Relaxed structures from a DFT study of these cases:
- interstitial Al in NiAl (Pm-3m)
- interstitial Ni in NiAl (Pm-3m)
- Al on Ni's site in NiAl (Pm-3m)
- Ni vacancy in NiAl (Pm-3m)
- Al vacancy in NiAl (Pm-3m)
- Ni on Al's site in NiAl (Pm-3m)

They can include metastable forms and reference structures, such as a clean host or a free molecule. Learned potentials proposed many of the starting structures, and made any amorphous part.

A periodic cell (108 Al and 109 Ni atoms), relaxed in r2SCAN:
217
Lattice="8.5921 8.5921 8.5921 -8.5921 8.5921 -8.5921 -8.5921 -8.5921 8.5921" pbc="T T T"
Ni -8.592 5.758 -5.759
Al -4.296 4.295 -4.297
Al -7.152 7.162 -4.306
Al -7.124 10.032 -4.279
Ni -8.592 2.879 -2.881
Ni -11.448 5.733 -2.877
Ni -8.592 5.738 -2.878
Ni -5.736 5.733 -2.877
Ni -5.709 8.583 -2.871
Ni -5.725 11.45 -2.86
Ni -2.867 11.45 -2.86
Ni -14.322 2.842 -2.843
Ni -2.862 2.842 -2.843
Al -12.86 4.307 -1.45
Al -4.324 4.307 -1.45
Al -15.79 1.373 -1.374
Al -1.394 1.373 -1.374
Al -10.014 4.312 -1.442
Al -7.171 4.312 -1.442
Al -1.44 4.286 -1.43
Al -7.162 7.169 -1.441
Al -4.296 7.157 -1.435
Al -1.43 7.151 -1.423
Al -7.16 10.013 -1.435
Al -4.296 10.02 -1.429
Al -1.433 10.025 -1.423
Al -1.468 12.869 -1.441
Ni -14.251 2.89 -0.046
Ni -11.42 2.876 -0.012
Ni -8.592 2.881 -0.004
Ni -5.764 2.876 -0.012
Ni -2.933 2.89 -0.046
Ni 0 2.992 0.031
Ni -11.441 5.74 0.002
Ni -8.592 5.745 -0.005
Ni -5.743 5.74 0.002
Ni -2.883 5.721 -0.009
Ni 0 5.704 0.008
Ni -5.725 8.591 -0.001
Ni -2.867 8.591 -0.001
Ni 0 8.592 -0.001
Ni -2.883 11.461 0.007
Ni 0 0.731 0.731
Al -15.79 -1.374 1.373
Al -1.394 -1.374 1.373
Al -12.798 1.434 1.434
Al -10.001 1.44 1.44
Al -7.184 1.44 1.44
Al -4.387 1.434 1.434
Al -12.858 4.304 1.42
Al -10.012 4.31 1.436
Al -7.172 4.31 1.436
Al -4.326 4.304 1.42
Al -1.468 4.313 1.44
Al -7.159 7.169 1.433
Al -4.296 7.163 1.427
Al -1.433 7.157 1.421
Al -7.161 10.014 1.439
Al -4.296 10.025 1.433
Al -1.431 10.031 1.422
Al -1.44 12.896 1.429
Al -15.413 1.57 1.57
Al -1.771 1.57 1.57
Ni -14.322 -2.843 2.842
Ni -2.862 -2.843 2.842
Ni 0 2.776 2.776
Ni 0 5.715 2.846
Ni 0 8.596 2.846
Ni -8.592 -2.881 2.879
Ni -14.251 -0.046 2.89
Ni -11.42 -0.012 2.876
Ni -8.592 -0.004 2.881
Ni -5.764 -0.012 2.876
Ni -2.933 -0.046 2.89
Ni -14.211 2.939 2.939
Ni -11.428 2.876 2.876
Ni -8.592 2.882 2.882
Ni -5.756 2.876 2.876
Ni -2.973 2.939 2.939
Ni -8.592 5.744 2.874
Ni -5.725 5.732 2.858
Ni -2.867 5.732 2.858
Ni -8.592 8.583 2.885
Ni -5.709 8.599 2.869
Ni -2.85 8.588 2.85
Ni 2.85 8.588 2.85
Ni -2.856 11.468 2.858
Ni 0 11.468 2.853
Ni 2.856 11.468 2.858
Ni 0 0.031 2.992
Al -4.296 -4.297 4.295
Al -12.86 -1.45 4.307
Al -4.324 -1.45 4.307
Al -10.014 -1.442 4.312
Al -7.171 -1.442 4.312
Al -1.44 -1.43 4.286
Al -12.858 1.42 4.304
Al -10.012 1.436 4.31
Al -7.172 1.436 4.31
Al -4.326 1.42 4.304
Al -1.468 1.44 4.313
Al -10.005 4.315 4.315
Al -7.179 4.315 4.315
Al -4.296 4.295 4.295
Al -1.413 4.275 4.275
Al 1.413 4.275 4.275
Al 4.296 4.295 4.295
Al -7.124 7.151 4.277
Al -4.267 7.171 4.286
Al -1.42 7.154 4.28
Al 1.42 7.154 4.28
Al 4.267 7.171 4.286
Al -7.153 10.021 4.304
Al -4.268 10.041 4.284
Al -1.422 10.032 4.279
Al 1.422 10.032 4.279
Al 4.268 10.041 4.284
Al -1.427 12.906 4.277
Al 1.427 12.906 4.277
Ni -8.592 8.56 5.598
Ni -11.448 -2.877 5.733
Ni -8.592 -2.878 5.738
Ni -5.736 -2.877 5.733
Ni -11.441 0.002 5.74
Ni -8.592 -0.005 5.745
Ni -5.743 0.002 5.74
Ni -2.883 -0.009 5.721
Ni 0 0.008 5.704
Ni 0 2.846 5.715
Ni -8.592 2.874 5.744
Ni -5.725 2.858 5.732
Ni -2.867 2.858 5.732
Ni -5.621 5.652 5.652
Ni -2.837 5.714 5.714
Ni 0 5.708 5.708
Ni 2.837 5.714 5.714
Ni 5.621 5.652 5.652
Ni -5.66 8.636 5.7
Ni -2.828 8.602 5.714
Ni 0 8.594 5.709
Ni 2.828 8.602 5.714
Ni 5.66 8.636 5.7
Ni -2.841 11.468 5.714
Ni 2.841 11.468 5.714
Ni -8.592 -5.759 5.758
Ni -8.592 5.815 5.815
Al -6.823 7.021 7.021
Al 6.823 7.021 7.021
Al -1.409 7.15 7.15
Al 1.409 7.15 7.15
Al -1.413 10.033 7.15
Al 1.413 10.033 7.15
Al -7.152 -4.306 7.162
Al -7.162 -1.441 7.169
Al -4.296 -1.435 7.157
Al -1.43 -1.423 7.151
Al -7.159 1.433 7.169
Al -4.296 1.427 7.163
Al -1.433 1.421 7.157
Al -7.124 4.277 7.151
Al -4.267 4.286 7.171
Al -1.42 4.28 7.154
Al 1.42 4.28 7.154
Al 4.267 4.286 7.171
Al -4.206 7.156 7.156
Al 4.206 7.156 7.156
Al -4.26 10.023 7.159
Al 4.26 10.023 7.159
Ni -8.592 7.861 7.861
Ni -5.709 -2.871 8.583
Ni -5.725 -0.001 8.591
Ni -2.867 -0.001 8.591
Ni 0 -0.001 8.592
Ni 0 2.846 8.596
Ni -8.592 2.885 8.583
Ni -5.709 2.869 8.599
Ni -2.85 2.85 8.588
Ni 2.85 2.85 8.588
Ni -8.592 5.598 8.56
Ni -5.66 5.7 8.636
Ni -2.828 5.714 8.602
Ni 0 5.709 8.594
Ni 2.828 5.714 8.602
Ni 5.66 5.7 8.636
Ni -5.682 8.591 8.591
Ni -2.81 8.591 8.591
Ni 0 8.591 8.591
Ni 2.81 8.591 8.591
Ni 5.682 8.591 8.591
Al -7.124 -4.279 10.032
Al -7.16 -1.435 10.013
Al -4.296 -1.429 10.02
Al -1.433 -1.423 10.025
Al -7.161 1.439 10.014
Al -4.296 1.433 10.025
Al -1.431 1.422 10.031
Al -7.153 4.304 10.021
Al -4.268 4.284 10.041
Al -1.422 4.279 10.032
Al 1.422 4.279 10.032
Al 4.268 4.284 10.041
Al -1.413 7.15 10.033
Al 1.413 7.15 10.033
Al -4.26 7.159 10.023
Al 4.26 7.159 10.023
Ni -5.725 -2.86 11.45
Ni -2.867 -2.86 11.45
Ni -2.883 0.007 11.461
Ni -2.856 2.858 11.468
Ni 0 2.853 11.468
Ni 2.856 2.858 11.468
Ni -2.841 5.714 11.468
Ni 2.841 5.714 11.468
Al -1.468 -1.441 12.869
Al -1.44 1.429 12.896
Al -1.427 4.277 12.906
Al 1.427 4.277 12.906

A periodic cell (108 Al and 109 Ni atoms), relaxed in r2SCAN:
217
Lattice="8.5921 8.5921 8.5921 -8.5921 8.5921 -8.5921 -8.5921 -8.5921 8.5921" pbc="T T T"
Ni -8.614 5.716 -5.684
Al -7.161 4.286 -4.288
Al -7.116 7.127 -4.252
Al -4.307 7.17 -4.308
Al -4.281 9.995 -4.281
Ni -5.729 2.864 -2.864
Ni -2.864 5.728 -2.864
Ni -5.724 8.593 -2.859
Ni -2.857 11.445 -2.856
Ni -8.583 5.704 -2.836
Ni -5.715 5.715 -2.848
Al -7.16 1.43 -1.43
Al -10.013 4.291 -1.427
Al -7.151 4.287 -1.421
Al -4.297 4.297 -1.431
Al -1.422 4.285 -1.42
Al -7.151 7.15 -1.414
Al -4.292 7.159 -1.431
Al -1.436 7.162 -1.433
Al -4.292 10.021 -1.428
Al -1.431 10.019 -1.431
Al -1.441 12.868 -1.442
Ni -8.588 -0.003 0.002
Ni -11.445 2.877 -0.026
Ni -8.59 2.862 0.002
Ni -5.722 2.855 0.004
Ni -2.893 2.873 -0.013
Ni -8.587 5.718 0.006
Ni -5.72 5.73 0.008
Ni -2.86 5.724 0.001
Ni -0.017 5.75 -0.004
Ni -5.721 8.592 -0.001
Ni -2.867 8.592 0.003
Ni -0.003 8.596 0.002
Ni -2.863 11.455 0
Ni -0.007 11.455 -0.003
Ni -14.348 0.042 0.062
Ni 0.042 2.836 0.062
Al -12.894 -1.431 1.432
Al -4.289 -1.427 1.432
Al -1.38 -1.38 1.432
Ni 0.51 0.51 1.432
Al -12.761 1.441 1.432
Al -10.008 1.436 1.432
Al -7.157 1.428 1.432
Al -4.302 1.412 1.432
Al -1.555 1.456 1.432
Al -10.023 4.29 1.432
Al -7.154 4.292 1.432
Al -4.298 4.296 1.432
Al -1.431 4.29 1.432
Al -7.159 7.163 1.432
Al -4.293 7.161 1.432
Al -1.438 7.166 1.432
Al -4.3 10.028 1.432
Al -1.435 10.026 1.432
Al 1.428 10.027 1.432
Al -1.427 12.896 1.432
Al 1.412 12.882 1.432
Ni -14.348 0.042 2.802
Ni 0.042 2.836 2.802
Ni -11.461 -2.86 2.863
Ni -5.729 -2.863 2.864
Ni -11.434 -0.017 2.868
Ni -8.588 -0.003 2.862
Ni -5.729 -0.007 2.867
Ni -2.876 -0.021 2.908
Ni -11.445 2.877 2.89
Ni -8.59 2.862 2.862
Ni -5.722 2.855 2.86
Ni -2.893 2.873 2.877
Ni -8.587 5.718 2.858
Ni -5.72 5.73 2.856
Ni -2.86 5.724 2.863
Ni -0.017 5.75 2.868
Ni 2.877 5.74 2.89
Ni -5.721 8.592 2.865
Ni -2.867 8.592 2.861
Ni -0.003 8.596 2.862
Ni 2.862 8.594 2.862
Ni -2.863 11.455 2.864
Ni -0.007 11.455 2.867
Ni 2.855 11.463 2.86
Ni 2.873 14.291 2.877
Ni 2.987 2.987 3.105
Ni -0.181 -0.181 3.329
Al -12.887 -4.297 4.295
Al -10.025 -4.292 4.295
Al -7.163 -4.292 4.292
Al -10.022 -1.436 4.297
Al -7.165 -1.431 4.295
Al -4.316 -1.441 4.306
Al -10.018 1.427 4.297
Al -7.16 1.43 4.294
Al -4.306 1.431 4.304
Al 1.416 1.416 4.284
Al -1.465 1.476 4.34
Al -10.013 4.291 4.291
Al -7.151 4.287 4.285
Al -4.297 4.297 4.295
Al -1.422 4.285 4.284
Al 1.403 4.311 4.311
Al 4.345 4.345 4.348
Al -7.151 7.15 4.278
Al -4.292 7.159 4.295
Al -1.436 7.162 4.297
Al 1.427 7.166 4.297
Al 4.291 7.171 4.291
Al -4.292 10.021 4.292
Al -1.431 10.019 4.295
Al 1.43 10.025 4.294
Al -1.441 12.868 4.306
Al -1.546 -1.546 4.411
Ni -8.591 -5.724 5.723
Ni -8.598 -2.858 5.725
Ni -5.739 -2.857 5.72
Ni -11.45 -0.006 5.731
Ni -8.593 -0.001 5.728
Ni -5.736 0.006 5.732
Ni -8.586 2.857 5.724
Ni -5.729 2.864 5.728
Ni -2.877 2.877 5.744
Ni 0.001 2.868 5.733
Ni 2.864 2.864 5.749
Ni -8.583 5.704 5.7
Ni -5.715 5.715 5.712
Ni -2.864 5.728 5.728
Ni -0.006 5.734 5.731
Ni 2.853 5.735 5.736
Ni -5.724 8.593 5.723
Ni -2.858 8.586 5.725
Ni -0.001 8.591 5.728
Ni 2.857 8.598 5.724
Ni -2.857 11.445 5.72
Ni 0.006 11.449 5.732
Ni -2.889 -2.889 5.758
Ni -2.888 0.009 5.756
Ni -0.023 -0.023 5.814
Al 7.047 7.047 7.045
Al -10.057 -7.116 7.116
Al -7.189 -4.281 7.145
Al -4.247 -4.247 7.108
Al -7.116 7.127 7.116
Al -4.281 9.995 7.145
Al -7.165 -1.426 7.159
Al -4.302 -1.421 7.165
Al -1.446 -1.446 7.194
Al -7.162 1.432 7.162
Al -4.305 1.441 7.171
Al -1.442 1.441 7.178
Al 1.431 1.431 7.163
Al -7.161 4.286 7.152
Al -4.295 4.296 7.161
Al -1.433 4.3 7.161
Al 1.429 4.3 7.164
Al 4.296 4.296 7.172
Al -4.307 7.17 7.172
Al -1.43 7.156 7.16
Al 1.427 7.161 7.161
Al 4.276 7.151 7.15
Al -1.426 10.019 7.159
Al 4.286 10.023 7.152
Ni -5.605 -5.605 8.352
Ni -8.614 5.716 8.548
Ni 5.716 8.571 8.548
Ni -5.715 -2.853 8.567
Ni -2.864 -2.864 8.614
Ni -5.73 0.002 8.594
Ni -2.874 0.005 8.598
Ni 0 0 8.578
Ni -5.737 2.87 8.596
Ni -2.862 2.872 8.6
Ni 0 2.871 8.591
Ni 2.861 2.861 8.574
Ni -5.719 5.699 8.58
Ni -2.869 5.732 8.593
Ni 0 5.725 8.595
Ni 2.863 5.73 8.592
Ni 5.724 5.724 8.615
Ni -2.842 8.575 8.588
Ni 2.863 8.585 8.589
Al -6.636 -6.636 10.024
Al -4.311 -4.311 10.024
Al -7.151 -4.169 10.024
Al -7.156 -1.416 10.024
Al -4.302 -1.431 10.024
Al -1.427 -1.427 10.024
Al -4.301 1.438 10.024
Al -1.429 1.433 10.024
Al 1.433 1.433 10.024
Al -4.296 4.294 10.024
Al -1.431 4.299 10.024
Al 1.436 4.292 10.024
Al 4.287 4.287 10.024
Al -7.136 7.037 10.024
Al -1.426 7.154 10.024
Al 1.434 7.157 10.024
Ni -2.864 -2.864 11.434
Ni -2.862 2.872 11.448
Ni 5.724 5.724 11.433
Ni -2.874 0.005 11.45
Ni 0 0 11.47
Ni 0 2.871 11.457
Ni 2.861 2.861 11.474
Ni 0 5.725 11.453
Al -1.446 -1.446 12.854
Al -4.305 1.441 12.877
Al -1.442 1.441 12.87
Al 1.431 1.431 12.885
Al 4.296 4.296 12.876
Ni -0.023 -0.023 14.234
Ni -2.889 -2.889 14.29
Ni -2.888 0.009 14.292
Ni -2.877 2.877 14.304
Ni 2.864 2.864 14.3
Al 1.416 1.416 15.764
Ni -0.181 -0.181 16.719

A periodic cell (109 Al and 108 Ni atoms), relaxed in r2SCAN:
217
Lattice="8.5921 8.5921 8.5921 -8.5921 8.5921 -8.5921 -8.5921 -8.5921 8.5921" pbc="T T T"
Al -8.592 8.541 -8.482
Ni -8.592 8.574 -5.859
Al -12.867 4.3 -4.28
Al -10.011 4.309 -4.3
Al -7.173 4.309 -4.3
Al -4.317 4.3 -4.28
Al -7.166 7.175 -4.3
Al -4.285 7.164 -4.284
Al -7.168 10.005 -4.302
Al -4.286 10.028 -4.287
Ni -11.424 2.874 -2.854
Ni -8.592 2.882 -2.863
Ni -5.761 2.874 -2.854
Ni -8.592 5.749 -2.865
Ni -5.742 5.742 -2.871
Ni -2.874 5.721 -2.852
Ni -5.727 8.59 -2.868
Ni -2.859 8.592 -2.859
Ni -2.875 11.467 -2.867
Ni -14.24 2.906 -2.84
Ni -2.945 2.906 -2.84
Ni -8.592 8.589 -2.84
Al -10.005 1.443 -1.425
Al -7.179 1.443 -1.425
Al -12.858 4.311 -1.417
Al -10.014 4.312 -1.426
Al -7.17 4.312 -1.426
Al -4.326 4.311 -1.417
Al -7.159 7.166 -1.424
Al -4.293 7.157 -1.43
Al -7.158 10.014 -1.429
Al -4.294 10.02 -1.436
Al -1.46 12.873 -1.415
Ni -14.291 0.048 0.033
Ni -11.421 0.017 0.011
Ni -8.592 0.007 0.017
Ni -5.763 0.017 0.011
Ni -2.893 0.048 0.033
Ni -14.313 2.851 -0.029
Ni -11.437 2.877 0.01
Ni -8.592 2.882 0.013
Ni -5.747 2.877 0.01
Ni -2.871 2.851 -0.029
Ni -11.447 5.733 0.01
Ni -8.592 5.735 0.01
Ni -5.737 5.733 0.01
Ni -2.852 5.709 -0.007
Ni -5.707 8.583 0.003
Ni -2.849 8.596 -0.013
Ni -5.727 11.448 -0.009
Ni -2.867 11.455 -0.006
Al -12.842 -1.418 1.441
Al -10.01 -1.432 1.445
Al -7.174 -1.432 1.445
Al -4.342 -1.418 1.441
Al -10.013 1.444 1.448
Al -7.171 1.444 1.448
Al -12.853 1.451 1.444
Al -4.331 1.451 1.444
Al -10.019 4.314 1.449
Al -7.165 4.314 1.449
Al -4.3 4.3 1.431
Al -1.428 4.282 1.415
Al -4.268 7.143 1.419
Al -7.151 7.16 1.437
Al -1.422 7.151 1.416
Al -7.124 10.031 1.409
Al -4.268 10.011 1.421
Al -1.422 10.028 1.418
Al -1.416 12.9 1.411
Al -15.613 -1.51 1.516
Al -1.571 -1.51 1.516
Al -15.663 1.499 1.492
Al -1.521 1.499 1.492
Ni 0 5.71 2.848
Ni -5.664 8.549 2.839
Ni -2.828 8.582 2.849
Ni 0 8.59 2.846
Ni 2.828 8.582 2.849
Ni -5.629 11.524 2.792
Ni 0 11.481 2.842
Ni 0 14.335 2.842
Ni -14.278 -2.892 2.9
Ni -11.454 -2.859 2.869
Ni -8.592 -2.87 2.875
Ni -5.73 -2.859 2.869
Ni -2.906 -2.892 2.9
Ni -14.281 0.012 2.877
Ni -11.441 0.001 2.88
Ni -8.592 0.01 2.882
Ni -5.744 0.001 2.88
Ni -2.903 0.012 2.877
Ni -11.445 2.88 2.872
Ni -8.592 2.877 2.874
Ni -5.739 2.88 2.872
Ni -2.886 2.886 2.886
Ni 0 2.859 2.86
Ni 2.886 2.886 2.886
Ni -2.841 5.714 2.851
Ni 2.841 5.714 2.851
Ni -8.592 5.758 2.896
Ni -5.731 5.75 2.883
Ni -2.841 11.467 2.852
Ni 2.841 11.467 2.852
Al -6.843 10.163 4.157
Al -10.057 -4.274 4.28
Al -7.127 -4.274 4.28
Al -10.021 -1.433 4.306
Al -7.163 -1.433 4.306
Al -4.307 -1.429 4.308
Al -1.426 -1.417 4.293
Al -10.019 1.443 4.309
Al -7.165 1.443 4.309
Al -4.306 1.436 4.305
Al -1.424 1.413 4.29
Al -10.026 4.307 4.3
Al -7.158 4.307 4.3
Al -4.272 4.288 4.284
Al -1.42 4.284 4.293
Al 1.42 4.284 4.293
Al 4.272 4.288 4.284
Al -7.196 7.213 4.349
Al -4.256 7.161 4.291
Al -1.413 7.153 4.286
Al 1.413 7.153 4.286
Al 4.256 7.161 4.291
Al -4.211 10.024 4.289
Al -1.409 10.035 4.285
Al 1.409 10.035 4.285
Al 4.211 10.024 4.289
Ni -8.592 -5.605 5.668
Ni -8.592 -2.893 5.72
Ni -5.718 -2.871 5.74
Ni -2.85 -2.85 5.721
Ni -8.592 0 5.73
Ni -5.733 0 5.733
Ni -2.865 -0.002 5.725
Ni -2.848 2.85 5.731
Ni 0 2.84 5.717
Ni 2.848 2.85 5.731
Ni -8.592 2.896 5.744
Ni -5.717 2.875 5.725
Ni -5.645 5.687 5.663
Ni -2.826 5.718 5.719
Ni 0 5.716 5.726
Ni 2.826 5.718 5.719
Ni 5.645 5.687 5.663
Ni -5.682 8.586 5.719
Ni -2.813 8.596 5.726
Ni 0 8.595 5.725
Ni 2.813 8.596 5.726
Ni 5.682 8.586 5.719
Ni -8.592 5.622 5.765
Ni -8.592 7.885 6.554
Al -4.263 4.286 7.148
Al 4.263 4.286 7.148
Al -10.022 -4.309 7.159
Al -7.163 -4.309 7.159
Al -10.02 -1.441 7.153
Al -7.164 -1.441 7.153
Al -4.299 -1.435 7.162
Al -1.433 -1.426 7.168
Al -10.024 1.434 7.152
Al -7.161 1.434 7.152
Al -4.298 1.428 7.156
Al -1.434 1.422 7.163
Al -7.132 4.281 7.177
Al -1.418 4.281 7.163
Al 1.418 4.281 7.163
Al -4.195 7.162 7.164
Al -1.407 7.155 7.169
Al 1.407 7.155 7.169
Al 4.195 7.162 7.164
Al -4.262 10.022 7.159
Al 4.262 10.022 7.159
Al -6.781 6.978 7.252
Al 6.781 6.978 7.252
Ni -8.592 5.899 8.532
Ni -8.592 -5.821 8.587
Ni -8.592 -2.878 8.583
Ni -5.74 -2.883 8.585
Ni -8.592 -0.005 8.577
Ni -5.743 0.003 8.579
Ni -2.885 -0.01 8.595
Ni 0 0.005 8.614
Ni 0 2.848 8.602
Ni -8.592 2.865 8.579
Ni -5.725 2.863 8.586
Ni -2.865 2.856 8.583
Ni -2.836 5.716 8.603
Ni 0 5.712 8.609
Ni 2.836 5.716 8.603
Ni -5.606 5.644 8.674
Ni 5.606 5.644 8.674
Al -7.165 -4.31 10.007
Al -4.292 -4.292 10.023
Al -7.17 -1.441 10.008
Al -4.324 -1.449 10.011
Al -1.441 -1.432 10.029
Al -7.17 1.436 10.01
Al -4.324 1.419 10.013
Al -1.468 1.439 10.001
Al -7.176 4.308 10.003
Al -4.284 4.287 10.024
Al -1.413 4.278 10.039
Al 1.413 4.278 10.039
Al 4.284 4.287 10.024
Ni 0 0.032 11.314
Ni -2.928 -0.044 11.431
Ni -2.963 2.932 11.384
Ni -2.861 -2.842 11.475
Ni 0 2.783 11.526
Al -1.749 1.571 12.749
Al -1.396 -1.379 12.941
Ni 0 0.672 13.591
Al -1.434 1.438 15.623
Al 1.434 1.438 15.623

A periodic cell (108 Al and 107 Ni atoms), relaxed in r2SCAN:
215
Lattice="8.5921 8.5921 8.5921 -8.5921 8.5921 -8.5921 -8.5921 -8.5921 8.5921" pbc="T T T"
Al -7.192 7.192 -7.192
Ni -8.592 5.745 -5.745
Ni -5.736 5.736 -5.736
Ni -5.745 8.592 -5.745
Al -10.022 4.3 -4.3
Al -7.162 4.3 -4.3
Al -4.296 4.296 -4.296
Al -7.155 7.155 -4.294
Al -4.3 7.162 -4.3
Al -4.3 10.022 -4.3
Ni -11.454 2.866 -2.866
Ni -8.592 2.865 -2.865
Ni -5.73 2.866 -2.866
Ni -2.856 2.856 -2.856
Ni -8.592 5.727 -2.865
Ni -5.727 5.727 -2.862
Ni -2.866 5.73 -2.866
Ni -5.727 8.592 -2.865
Ni -2.865 8.592 -2.865
Ni -2.866 11.454 -2.866
Al -12.886 1.437 -1.437
Al -10.024 1.431 -1.431
Al -7.16 1.431 -1.431
Al -4.298 1.437 -1.437
Al -1.4 1.4 -1.4
Al -10.025 4.296 -1.433
Al -7.16 4.296 -1.433
Al -4.292 4.292 -1.43
Al -1.437 4.298 -1.437
Al -7.161 7.161 -1.432
Al -4.296 7.16 -1.433
Al -1.431 7.16 -1.431
Al -4.296 10.025 -1.433
Al -1.431 10.024 -1.431
Al -1.437 12.886 -1.437
Ni -14.282 0 0
Ni -11.474 0 0
Ni -8.592 0 0
Ni -5.71 0 0
Ni -2.902 0 0
Ni -2.847 2.847 0
Ni -11.457 2.865 0
Ni -8.592 2.866 0
Ni -5.727 2.865 0
Ni 0 2.902 0
Ni -8.592 5.727 0
Ni -5.728 5.728 0
Ni -2.865 5.727 0
Ni 0 5.71 0
Ni -5.727 8.592 0
Ni -2.866 8.592 0
Ni 0 8.592 0
Ni -2.865 11.457 0
Ni 0 11.474 0
Ni 0 14.282 0
Al -12.886 -1.437 1.437
Al -10.024 -1.431 1.431
Al -7.16 -1.431 1.431
Al -4.298 -1.437 1.437
Al -1.4 -1.4 1.4
Al -12.886 1.437 1.437
Al -10.024 1.431 1.431
Al -7.16 1.431 1.431
Al -4.298 1.437 1.437
Al -1.4 1.4 1.4
Al 1.4 1.4 1.4
Al -10.025 4.296 1.433
Al -7.16 4.296 1.433
Al -4.292 4.292 1.43
Al -1.437 4.298 1.437
Al 1.437 4.298 1.437
Al -7.161 7.161 1.432
Al -4.296 7.16 1.433
Al -1.431 7.16 1.431
Al 1.431 7.16 1.431
Al -4.296 10.025 1.433
Al -1.431 10.024 1.431
Al 1.431 10.024 1.431
Al -1.437 12.886 1.437
Al 1.437 12.886 1.437
Ni -2.847 0 2.847
Ni 0 2.847 2.847
Ni -11.454 -2.866 2.866
Ni -8.592 -2.865 2.865
Ni -5.73 -2.866 2.866
Ni -2.856 -2.856 2.856
Ni -11.457 0 2.865
Ni -8.592 0 2.866
Ni -5.727 0 2.865
Ni 0 0 2.902
Ni -11.454 2.866 2.866
Ni -8.592 2.865 2.865
Ni -5.73 2.866 2.866
Ni -2.856 2.856 2.856
Ni 2.856 2.856 2.856
Ni -8.592 5.727 2.865
Ni -5.727 5.727 2.862
Ni -2.866 5.73 2.866
Ni 0 5.727 2.865
Ni 2.866 5.73 2.866
Ni -5.727 8.592 2.865
Ni -2.865 8.592 2.865
Ni 0 8.592 2.866
Ni 2.865 8.592 2.865
Ni -2.866 11.454 2.866
Ni 0 11.457 2.865
Ni 2.866 11.454 2.866
Al -10.022 -4.3 4.3
Al -7.162 -4.3 4.3
Al -4.296 -4.296 4.296
Al -10.025 -1.433 4.296
Al -7.16 -1.433 4.296
Al -4.292 -1.43 4.292
Al -1.437 -1.437 4.298
Al -10.025 1.433 4.296
Al -7.16 1.433 4.296
Al -4.292 1.43 4.292
Al -1.437 1.437 4.298
Al 1.437 1.437 4.298
Al -10.022 4.3 4.3
Al -7.162 4.3 4.3
Al -4.296 4.296 4.296
Al -1.43 4.292 4.292
Al 1.43 4.292 4.292
Al 4.296 4.296 4.296
Al -7.155 7.155 4.294
Al -4.3 7.162 4.3
Al -1.433 7.16 4.296
Al 1.433 7.16 4.296
Al 4.3 7.162 4.3
Al -4.3 10.022 4.3
Al -1.433 10.025 4.296
Al 1.433 10.025 4.296
Al 4.3 10.022 4.3
Ni -8.592 -5.745 5.745
Ni -5.736 -5.736 5.736
Ni -8.592 -2.865 5.727
Ni -5.727 -2.862 5.727
Ni -2.866 -2.866 5.73
Ni -8.592 0 5.727
Ni -5.728 0 5.728
Ni -2.865 0 5.727
Ni 0 0 5.71
Ni -8.592 2.865 5.727
Ni -5.727 2.862 5.727
Ni -2.866 2.866 5.73
Ni 0 2.865 5.727
Ni 2.866 2.866 5.73
Ni -8.592 5.745 5.745
Ni -5.736 5.736 5.736
Ni -2.862 5.727 5.727
Ni 0 5.728 5.728
Ni 2.862 5.727 5.727
Ni 5.736 5.736 5.736
Ni -5.745 8.592 5.745
Ni -2.865 8.592 5.727
Ni 0 8.592 5.727
Ni 2.865 8.592 5.727
Ni 5.745 8.592 5.745
Al -7.192 -7.192 7.192
Al -7.155 -4.294 7.155
Al -4.3 -4.3 7.162
Al -7.161 -1.432 7.161
Al -4.296 -1.433 7.16
Al -1.431 -1.431 7.16
Al -7.161 1.432 7.161
Al -4.296 1.433 7.16
Al -1.431 1.431 7.16
Al 1.431 1.431 7.16
Al -7.155 4.294 7.155
Al -4.3 4.3 7.162
Al -1.433 4.296 7.16
Al 1.433 4.296 7.16
Al 4.3 4.3 7.162
Al -7.192 7.192 7.192
Al -4.294 7.155 7.155
Al -1.432 7.161 7.161
Al 1.432 7.161 7.161
Al 4.294 7.155 7.155
Al 7.192 7.192 7.192
Ni -5.745 -5.745 8.592
Ni -5.727 -2.865 8.592
Ni -2.865 -2.865 8.592
Ni -5.727 0 8.592
Ni -2.866 0 8.592
Ni 0 0 8.592
Ni -5.727 2.865 8.592
Ni -2.865 2.865 8.592
Ni 0 2.866 8.592
Ni 2.865 2.865 8.592
Ni -5.745 5.745 8.592
Ni -2.865 5.727 8.592
Ni 0 5.727 8.592
Ni 2.865 5.727 8.592
Ni 5.745 5.745 8.592
Al -4.3 -4.3 10.022
Al -4.296 -1.433 10.025
Al -1.431 -1.431 10.024
Al -4.296 1.433 10.025
Al -1.431 1.431 10.024
Al 1.431 1.431 10.024
Al -4.3 4.3 10.022
Al -1.433 4.296 10.025
Al 1.433 4.296 10.025
Al 4.3 4.3 10.022
Ni -2.866 -2.866 11.454
Ni -2.865 0 11.457
Ni 0 0 11.474
Ni -2.866 2.866 11.454
Ni 0 2.865 11.457
Ni 2.866 2.866 11.454
Al -1.437 -1.437 12.886
Al -1.437 1.437 12.886
Al 1.437 1.437 12.886
Ni 0 0 14.282
